Relaxed structures from a DFT study of Ru(Me-amd)2(CO)2 adsorbed on Ru(0001) precovered with 10.1 H per nm²

They can include metastable forms and reference structures, such as a clean host or a free molecule. Learned potentials proposed many of the starting structures, and made any amorphous part.

A slab (C10H34N4O2Ru101), relaxed in rev-vdW-DF2 with the first 50 atoms held:
151
Lattice="13.5531 0 0 -6.7765 11.7373 0 0 0 27.5" pbc="T T F"
Ru 0 1.565 6
Ru 2.711 1.565 6
Ru 5.421 1.565 6
Ru 8.132 1.565 6
Ru 10.842 1.565 6
Ru -1.355 3.912 6
Ru 1.355 3.912 6
Ru 4.066 3.912 6
Ru 6.777 3.912 6
Ru 9.487 3.912 6
Ru -2.711 6.26 6
Ru 0 6.26 6
Ru 2.711 6.26 6
Ru 5.421 6.26 6
Ru 8.132 6.26 6
Ru -4.066 8.607 6
Ru -1.355 8.607 6
Ru 1.355 8.607 6
Ru 4.066 8.607 6
Ru 6.776 8.607 6
Ru -5.421 10.955 6
Ru -2.711 10.955 6
Ru 0 10.955 6
Ru 2.711 10.955 6
Ru 5.421 10.955 6
Ru 1.355 0.782 8.138
Ru 4.066 0.782 8.138
Ru 6.777 0.782 8.138
Ru 9.487 0.782 8.138
Ru 12.198 0.782 8.138
Ru 0 3.13 8.138
Ru 2.711 3.13 8.138
Ru 5.421 3.13 8.138
Ru 8.132 3.13 8.138
Ru 10.843 3.13 8.138
Ru -1.355 5.477 8.138
Ru 1.355 5.477 8.138
Ru 4.066 5.477 8.138
Ru 6.777 5.477 8.138
Ru 9.487 5.477 8.138
Ru -2.711 7.825 8.138
Ru 0 7.825 8.138
Ru 2.711 7.825 8.138
Ru 5.421 7.825 8.138
Ru 8.132 7.825 8.138
Ru -4.066 10.172 8.138
Ru -1.355 10.172 8.138
Ru 1.355 10.172 8.138
Ru 4.066 10.172 8.138
Ru 6.777 10.172 8.138
Ru 4.073 8.605 10.248
Ru 0.001 1.562 10.262
Ru 2.713 1.565 10.261
Ru 5.422 1.563 10.269
Ru 8.133 1.564 10.268
Ru 10.844 1.565 10.262
Ru -1.353 3.91 10.251
Ru 1.359 3.914 10.263
Ru 4.067 3.915 10.261
Ru 6.778 3.913 10.257
Ru 9.488 3.915 10.257
Ru -2.711 6.26 10.258
Ru 0.002 6.26 10.268
Ru 2.714 6.26 10.271
Ru 5.428 6.266 10.263
Ru 8.132 6.26 10.271
Ru -4.068 8.607 10.257
Ru -1.354 8.607 10.271
Ru 1.358 8.605 10.262
Ru 6.778 8.601 10.267
Ru -5.424 10.955 10.271
Ru -2.711 10.954 10.273
Ru 0.003 10.954 10.27
Ru 2.718 10.953 10.268
Ru 5.427 10.951 10.283
Ru 4.105 5.494 12.345
Ru 6.777 5.484 12.325
Ru 9.478 5.483 12.327
Ru 2.745 7.848 12.344
Ru 5.408 7.807 12.313
Ru 8.137 7.796 12.324
Ru 4.049 10.133 12.339
Ru 1.359 0.773 12.39
Ru 4.073 0.778 12.393
Ru 6.779 0.784 12.392
Ru 9.492 0.758 12.389
Ru 12.197 0.772 12.392
Ru -0.019 3.143 12.384
Ru 2.734 3.139 12.39
Ru 5.439 3.162 12.361
Ru 8.135 3.167 12.363
Ru 10.827 3.161 12.361
Ru -1.386 5.473 12.358
Ru 1.379 5.49 12.396
Ru -2.751 7.803 12.37
Ru 0.024 7.836 12.392
Ru -4.067 10.149 12.355
Ru 6.781 10.122 12.38
Ru -1.356 10.174 12.395
Ru 1.378 10.16 12.367
H 5.42 0.005 13.445
H -0.001 0.09 13.409
H -1.369 2.377 13.417
H 1.355 2.358 13.405
H 4.075 2.373 13.427
H 6.787 2.413 13.426
H 9.489 2.404 13.416
H -0.013 4.693 13.411
H 2.736 4.71 13.424
H -1.381 7.02 13.39
H 1.385 7.05 13.426
H -2.745 9.369 13.422
H 0.01 9.376 13.437
H -4.102 11.719 13.431
H 1.376 11.735 13.434
H 4.089 11.707 13.427
O 6.789 9.718 14.737
H 10.714 4.434 15.374
H -1.542 5.647 15.446
C 7.475 8.992 15.367
H 8.581 4.174 15.58
H -1.136 7.779 15.582
H 7.045 5.047 15.758
C -2.481 5.323 15.912
C -3.502 6.415 15.905
N -3.233 7.732 15.89
H -1.905 9.337 15.934
N 8.739 6.231 16.037
C 8.068 4.961 16.158
C -1.923 8.264 16.183
H -3.597 11.322 16.391
Ru 8.402 8.172 16.726
H -5.276 11.688 16.841
H -2.263 5.026 16.953
H 7.992 4.629 17.212
C -4.33 11.272 17.22
H -1.654 8.152 17.252
C 6.764 8.005 17.615
N -4.538 9.922 17.677
H 2.805 0.188 18.032
O 5.767 7.835 18.177
N -4.086 7.995 18.581
C -3.865 9.306 18.649
H 9.792 6.004 19.064
H -2.076 10.4 19.122
C -3.602 6.999 19.502
C -2.966 9.997 19.631
H -2.52 7.097 19.71
H -3.485 10.842 20.106
H -2.632 9.309 20.416
H 9.414 7.02 20.469

A slab (H16Ru100), relaxed in rev-vdW-DF2 with the first 50 atoms held:
116
Lattice="13.5531 0 0 -6.7765 11.7373 0 0 0 27.5" pbc="T T F"
Ru 0 1.565 6
Ru 2.711 1.565 6
Ru 5.421 1.565 6
Ru 8.132 1.565 6
Ru 10.842 1.565 6
Ru -1.355 3.912 6
Ru 1.355 3.912 6
Ru 4.066 3.912 6
Ru 6.777 3.912 6
Ru 9.487 3.912 6
Ru -2.711 6.26 6
Ru 0 6.26 6
Ru 2.711 6.26 6
Ru 5.421 6.26 6
Ru 8.132 6.26 6
Ru -4.066 8.607 6
Ru -1.355 8.607 6
Ru 1.355 8.607 6
Ru 4.066 8.607 6
Ru 6.776 8.607 6
Ru -5.421 10.955 6
Ru -2.711 10.955 6
Ru 0 10.955 6
Ru 2.711 10.955 6
Ru 5.421 10.955 6
Ru 1.355 0.782 8.138
Ru 4.066 0.782 8.138
Ru 6.777 0.782 8.138
Ru 9.487 0.782 8.138
Ru 12.198 0.782 8.138
Ru 0 3.13 8.138
Ru 2.711 3.13 8.138
Ru 5.421 3.13 8.138
Ru 8.132 3.13 8.138
Ru 10.843 3.13 8.138
Ru -1.355 5.477 8.138
Ru 1.355 5.477 8.138
Ru 4.066 5.477 8.138
Ru 6.777 5.477 8.138
Ru 9.487 5.477 8.138
Ru -2.711 7.825 8.138
Ru 0 7.825 8.138
Ru 2.711 7.825 8.138
Ru 5.421 7.825 8.138
Ru 8.132 7.825 8.138
Ru -4.066 10.172 8.138
Ru -1.355 10.172 8.138
Ru 1.355 10.172 8.138
Ru 4.066 10.172 8.138
Ru 6.777 10.172 8.138
Ru 0 1.561 10.258
Ru 2.71 1.566 10.268
Ru 5.422 1.565 10.268
Ru 8.132 1.565 10.268
Ru 10.843 1.565 10.269
Ru -1.353 3.912 10.253
Ru 1.356 3.912 10.252
Ru 4.066 3.914 10.258
Ru 6.777 3.916 10.258
Ru 9.487 3.914 10.257
Ru -2.711 6.258 10.26
Ru 0.002 6.258 10.273
Ru 2.715 6.256 10.258
Ru 5.423 6.26 10.27
Ru 8.132 6.261 10.269
Ru -4.067 8.606 10.258
Ru -1.353 8.606 10.27
Ru 1.358 8.604 10.27
Ru 4.072 8.604 10.258
Ru 6.778 8.601 10.261
Ru -5.424 10.954 10.265
Ru -2.71 10.956 10.269
Ru 0.002 10.954 10.272
Ru 2.714 10.953 10.269
Ru 5.427 10.953 10.263
Ru 4.077 5.479 12.328
Ru 6.778 5.49 12.328
Ru 9.476 5.482 12.327
Ru 5.435 7.819 12.326
Ru 8.125 7.82 12.326
Ru 6.779 10.129 12.346
Ru 1.359 0.757 12.391
Ru 4.07 0.78 12.392
Ru 6.778 0.786 12.392
Ru 9.488 0.78 12.392
Ru 12.196 0.759 12.391
Ru 0 3.15 12.383
Ru 2.727 3.164 12.363
Ru 5.421 3.167 12.361
Ru 8.134 3.168 12.362
Ru 10.827 3.164 12.363
Ru -1.393 5.475 12.367
Ru 1.393 5.475 12.366
Ru -2.741 7.804 12.362
Ru 0.003 7.823 12.393
Ru 2.746 7.804 12.362
Ru -4.084 10.145 12.362
Ru 4.088 10.144 12.363
Ru -1.356 10.169 12.393
Ru 1.36 10.168 12.395
H 5.416 0.007 13.438
H 8.137 0.008 13.437
H -1.352 2.369 13.399
H 1.35 2.368 13.398
H 4.064 2.401 13.419
H 6.777 2.41 13.414
H 9.487 2.4 13.42
H -0.002 4.679 13.411
H -1.402 7.012 13.424
H 1.4 7.012 13.424
H -2.758 9.354 13.421
H -0.001 9.383 13.438
H 2.758 9.355 13.422
H -4.086 11.728 13.427
H 4.085 11.728 13.427
H 6.775 11.716 13.422
